Relaxed surfaces of Fe5Co2Al7 (P2/m)

Miller indices refer to the conventional cell with roughly a = 6.2 Å, b = 3.2 Å, c = 8.7 Å, beta = 98.1°. A slab's termination, or an adsorbate's site, needn't be the most stable one. Unless it was free, the lattice is the bulk crystal's, which may come from another functional.

A (30-2) slab (42 Al, 12 Co and 30 Fe atoms), relaxed in r2SCAN:
84
Lattice="3.2156 0 0 0 27.2717 0 0 0 23.9245" pbc="T T F"
Al 1.608 1.958 7.006
Al 1.608 5.821 7.008
Al 1.608 9.761 7.031
Al 1.608 13.638 7.019
Al 1.608 17.5 7.017
Al 1.608 21.451 6.989
Al 1.608 25.349 6.995
Fe 0 0.023 7.089
Fe 0 3.89 7.103
Fe 0 7.764 7.089
Fe 0 19.494 7.05
Fe 0 23.399 7.06
Co 0 11.729 7.155
Co 0 15.544 7.154
Al 1.608 0.006 9.042
Co 0 1.939 9.048
Al 1.608 3.899 9.043
Al 1.608 7.787 9.049
Fe 0 9.741 9.05
Al 1.608 11.687 9.029
Al 1.608 15.589 9.026
Fe 0 17.557 9.05
Fe 0 21.424 9.043
Fe 0 25.297 9.044
Co 0 5.862 9.056
Fe 0 13.633 9.082
Al 1.608 19.484 9.051
Al 1.608 23.367 9.06
Fe 0 0.024 10.977
Al 1.608 1.955 10.968
Fe 0 3.894 10.974
Al 1.608 5.839 10.975
Fe 0 7.788 11.005
Al 1.608 9.742 10.995
Fe 0 11.688 11.009
Al 1.608 13.629 11.01
Fe 0 15.561 11
Al 1.608 17.527 10.982
Co 0 19.473 10.987
Al 1.608 21.429 10.977
Co 0 23.387 10.996
Al 1.608 25.327 10.973
Fe 0 5.819 12.948
Co 0 9.728 12.93
Al 1.608 11.686 12.949
Co 0 13.641 12.939
Al 1.608 15.587 12.943
Fe 0 17.553 12.926
Al 1.608 19.485 12.915
Fe 0 21.427 12.916
Al 1.608 23.373 12.93
Fe 0 25.327 12.921
Al 1.608 0.004 12.951
Fe 0 1.949 12.952
Al 1.608 3.887 12.957
Al 1.608 7.787 12.952
Fe 0 19.481 14.843
Al 1.608 1.944 14.882
Co 0 3.904 14.878
Al 1.608 5.837 14.883
Fe 0 7.817 14.881
Al 1.608 9.748 14.866
Fe 0 11.69 14.883
Al 1.608 13.631 14.875
Fe 0 15.557 14.875
Al 1.608 17.526 14.899
Al 1.608 21.427 14.896
Fe 0 23.374 14.876
Al 1.608 25.327 14.876
Co 0 27.253 14.869
Fe 0 1.953 16.823
Fe 0 5.82 16.836
Co 0 17.571 16.771
Co 0 21.386 16.77
Fe 0 25.35 16.837
Al 1.608 0.022 16.917
Al 1.608 3.885 16.919
Al 1.608 7.766 16.931
Fe 0 9.716 16.865
Al 1.608 11.664 16.936
Fe 0 13.621 16.875
Al 1.608 15.614 16.908
Al 1.608 19.476 16.907
Al 1.608 23.354 16.894

A (104) slab (42 Al, 12 Co and 30 Fe atoms), relaxed in r2SCAN:
84
Lattice="3.2156 0 0 0 27.2751 0 0 0 23.929" pbc="T T F"
Al 1.608 1.922 6.994
Al 1.608 5.873 7.039
Al 1.608 9.713 7.018
Al 1.608 13.61 7.001
Al 1.608 17.495 6.996
Al 1.608 21.446 7.028
Al 1.608 25.299 6.993
Fe 0 3.872 7.077
Fe 0 11.662 7.09
Fe 0 15.553 7.095
Fe 0 19.454 7.056
Fe 0 27.249 7.07
Co 0 7.818 7.154
Co 0 23.396 7.172
Al 1.608 0.014 9.044
Co 0 1.946 9.046
Al 1.608 3.884 9.039
Al 1.608 7.792 9.034
Co 0 13.633 9.037
Al 1.608 15.568 9.05
Al 1.608 23.366 9.039
Fe 0 25.326 9.044
Fe 0 5.839 9.064
Fe 0 9.735 9.078
Al 1.608 11.701 9.064
Fe 0 17.548 9.053
Al 1.608 19.479 9.054
Fe 0 21.4 9.058
Fe 0 0.009 10.998
Al 1.608 1.95 10.98
Fe 0 3.88 10.982
Al 1.608 5.85 10.984
Co 0 7.788 11.008
Al 1.608 9.736 10.99
Fe 0 11.719 11.006
Al 1.608 13.64 10.983
Fe 0 15.568 10.995
Al 1.608 17.54 10.986
Co 0 19.474 10.994
Al 1.608 21.42 10.987
Fe 0 23.397 11.004
Al 1.608 25.334 10.986
Fe 0 1.965 12.95
Fe 0 5.837 12.934
Al 1.608 7.787 12.947
Fe 0 9.724 12.928
Al 1.608 11.702 12.944
Co 0 13.648 12.938
Al 1.608 15.582 12.946
Fe 0 17.554 12.936
Al 1.608 19.482 12.949
Fe 0 21.403 12.926
Al 1.608 23.385 12.942
Co 0 25.334 12.925
Al 1.608 27.271 12.949
Al 1.608 3.896 12.953
Fe 0 0.006 14.869
Al 1.608 1.962 14.893
Co 0 3.899 14.886
Al 1.608 5.831 14.887
Fe 0 7.795 14.888
Al 1.608 9.756 14.893
Fe 0 11.722 14.873
Al 1.608 13.644 14.878
Fe 0 15.575 14.879
Al 1.608 17.554 14.882
Co 0 19.489 14.895
Al 1.608 21.421 14.868
Fe 0 23.386 14.855
Al 1.608 25.329 14.899
Co 0 9.728 16.758
Fe 0 17.569 16.838
Fe 0 21.46 16.842
Co 0 25.302 16.779
Fe 0 1.974 16.855
Al 1.608 3.924 16.938
Fe 0 5.871 16.862
Al 1.608 7.823 16.935
Al 1.608 11.677 16.904
Fe 0 13.668 16.876
Al 1.608 15.626 16.936
Al 1.608 19.511 16.93
Al 1.608 23.408 16.915
Al 1.608 27.248 16.894

A (20-1) slab (56 Al, 16 Co and 40 Fe atoms), relaxed in r2SCAN with the first 42 atoms held:
112
Lattice="3.2156 0 0 0 35.2795 0 0 0 26.1881" pbc="T T F"
Al 1.608 12.262 10.951
Al 1.608 29.902 10.951
Co 0 10.313 11.162
Co 0 27.952 11.162
Al 1.608 8.386 11.379
Al 1.608 26.026 11.379
Fe 0 6.431 11.615
Fe 0 24.071 11.615
Al 1.608 4.513 11.82
Al 1.608 22.153 11.82
Fe 0 2.588 12.048
Fe 0 20.228 12.048
Al 1.608 0.651 12.245
Al 1.608 18.291 12.245
Fe 0 16.349 12.457
Fe 0 33.989 12.457
Al 1.608 14.407 12.669
Al 1.608 32.047 12.669
Fe 0 12.471 12.866
Fe 0 30.111 12.866
Al 1.608 10.546 13.094
Al 1.608 28.186 13.094
Fe 0 8.628 13.299
Fe 0 26.267 13.299
Al 1.608 6.673 13.535
Al 1.608 24.313 13.535
Co 0 4.746 13.752
Co 0 22.386 13.752
Al 1.608 2.797 13.963
Al 1.608 20.437 13.963
Co 0 0.848 14.174
Co 0 18.487 14.174
Al 1.608 16.561 14.391
Al 1.608 34.2 14.391
Fe 0 14.606 14.627
Fe 0 32.246 14.627
Al 1.608 12.687 14.832
Al 1.608 30.327 14.832
Fe 0 10.763 15.06
Fe 0 28.402 15.06
Al 1.608 8.826 15.257
Al 1.608 26.466 15.257
Al 1.608 29.276 7.121
Fe 0 27.407 7.271
Al 1.608 7.821 7.444
Fe 0 9.856 7.417
Al 1.608 25.468 7.398
Co 0 5.97 7.826
Co 0 23.651 7.83
Al 1.608 4.075 7.858
Al 1.608 21.723 7.871
Co 0 2.193 8.207
Co 0 19.822 8.211
Al 1.608 0.238 8.303
Al 1.608 17.873 8.299
Fe 0 15.917 8.558
Fe 0 33.553 8.566
Al 1.608 13.992 8.691
Al 1.608 31.616 8.737
Fe 0 12.062 8.933
Fe 0 29.682 8.988
Al 1.608 10.126 9.269
Al 1.608 27.727 9.277
Fe 0 8.175 9.444
Fe 0 25.811 9.453
Al 1.608 6.223 9.662
Al 1.608 23.856 9.662
Fe 0 4.292 9.91
Fe 0 21.921 9.899
Al 1.608 2.361 10.077
Al 1.608 19.994 10.076
Fe 0 0.432 10.313
Fe 0 18.062 10.311
Al 1.608 16.123 10.518
Al 1.608 33.774 10.521
Co 0 14.199 10.724
Co 0 31.847 10.726
Fe 0 6.875 15.46
Fe 0 24.522 15.467
Al 1.608 4.932 15.673
Al 1.608 22.589 15.668
Fe 0 3.005 15.883
Fe 0 20.66 15.888
Al 1.608 1.077 16.089
Al 1.608 18.73 16.086
Fe 0 16.816 16.309
Fe 0 34.433 16.321
Al 1.608 14.856 16.542
Al 1.608 32.478 16.544
Co 0 12.931 16.75
Co 0 30.547 16.751
Al 1.608 11.005 16.945
Al 1.608 28.565 16.947
Co 0 26.657 17.149
Co 0 8.988 17.217
Al 1.608 7.095 17.452
Al 1.608 24.811 17.501
Fe 0 5.149 17.667
Fe 0 22.853 17.663
Al 1.608 3.215 17.92
Al 1.608 20.902 17.919
Fe 0 1.278 18.081
Fe 0 18.953 18.07
Al 1.608 17.025 18.352
Al 1.608 34.632 18.365
Fe 0 15.092 18.484
Fe 0 32.677 18.491
Al 1.608 30.759 18.721
Al 1.608 13.196 18.787
Fe 0 28.679 18.77
Fe 0 11.281 18.885
Al 1.608 9.43 19.055

A (10-1) slab (28 Al, 8 Co and 20 Fe atoms), relaxed in r2SCAN with the first 20 atoms held:
56
Lattice="3.2156 0 0 0 19.8656 0 0 0 24.4717" pbc="T T F"
Al 1.608 0.382 10.531
Al 1.608 10.315 10.531
Co 0 2.303 10.921
Co 0 12.236 10.921
Al 1.608 4.205 11.299
Al 1.608 14.138 11.299
Fe 0 6.139 11.666
Fe 0 16.072 11.666
Al 1.608 8.03 12.053
Al 1.608 17.962 12.053
Fe 0 0 12.419
Fe 0 9.933 12.419
Al 1.608 1.905 12.819
Al 1.608 11.838 12.819
Fe 0 3.82 13.205
Fe 0 13.753 13.205
Al 1.608 5.735 13.592
Al 1.608 15.667 13.592
Fe 0 7.64 13.991
Fe 0 17.573 13.991
Fe 0 3.03 7.223
Fe 0 12.963 7.223
Al 1.608 5.028 7.413
Al 1.608 14.96 7.413
Fe 0 6.891 7.835
Fe 0 16.824 7.835
Al 1.608 8.785 8.135
Al 1.608 18.718 8.135
Fe 0 0.748 8.55
Fe 0 10.681 8.55
Al 1.608 2.653 9.051
Al 1.608 12.586 9.051
Fe 0 4.572 9.392
Fe 0 14.505 9.392
Al 1.608 6.507 9.772
Al 1.608 16.44 9.772
Co 0 8.411 10.135
Co 0 18.344 10.135
Al 1.608 9.544 14.366
Al 1.608 19.477 14.366
Fe 0 1.518 14.723
Fe 0 11.451 14.723
Al 1.608 3.427 15.084
Al 1.608 13.359 15.084
Co 0 5.365 15.529
Co 0 15.298 15.529
Al 1.608 7.279 15.932
Al 1.608 17.212 15.932
Co 0 9.213 16.213
Co 0 19.146 16.213
Al 1.608 1.079 16.737
Al 1.608 11.011 16.737
Fe 0 2.978 17.029
Fe 0 12.911 17.029
Al 1.608 4.818 17.346
Al 1.608 14.751 17.346

A (102) slab (28 Al, 8 Co and 20 Fe atoms), relaxed in r2SCAN:
56
Lattice="3.2156 0 0 0 16.0654 0 0 0 27.8498" pbc="T T F"
Al 1.608 0.7 7.138
Co 0 2.376 7.727
Al 1.608 4.242 7.931
Fe 0 12.229 8.144
Fe 0 6.109 8.448
Al 1.608 14.201 8.401
Al 1.608 7.993 8.825
Fe 0 16.05 8.939
Fe 0 9.875 9.332
Al 1.608 1.906 9.501
Fe 0 3.793 9.925
Al 1.608 11.784 9.949
Co 0 13.704 10.336
Al 1.608 5.684 10.384
Co 0 7.562 10.835
Al 1.608 15.566 10.834
Al 1.608 9.419 11.305
Fe 0 1.42 11.377
Al 1.608 3.321 11.818
Fe 0 11.345 11.81
Fe 0 5.208 12.29
Al 1.608 13.231 12.252
Al 1.608 7.095 12.732
Fe 0 15.096 12.734
Al 1.608 0.949 13.235
Fe 0 8.967 13.197
Co 0 2.843 13.694
Al 1.608 10.867 13.676
Al 1.608 4.726 14.175
Co 0 12.75 14.157
Al 1.608 14.644 14.616
Fe 0 6.627 14.653
Fe 0 0.497 15.117
Al 1.608 8.499 15.118
Al 1.608 2.363 15.599
Fe 0 10.385 15.561
Fe 0 4.249 16.04
Al 1.608 12.273 16.033
Al 1.608 6.175 16.546
Fe 0 14.174 16.474
Al 1.608 0.027 17.017
Co 0 8.032 17.015
Co 0 1.89 17.515
Al 1.608 9.909 17.466
Al 1.608 3.81 17.902
Fe 0 11.799 17.926
Al 1.608 13.687 18.351
Fe 0 5.718 18.52
Fe 0 15.609 18.911
Al 1.608 7.6 19.025
Al 1.608 1.392 19.45
Fe 0 9.484 19.403
Fe 0 3.363 19.706
Al 1.608 11.35 19.919
Co 0 13.216 20.124
Al 1.608 14.892 20.713
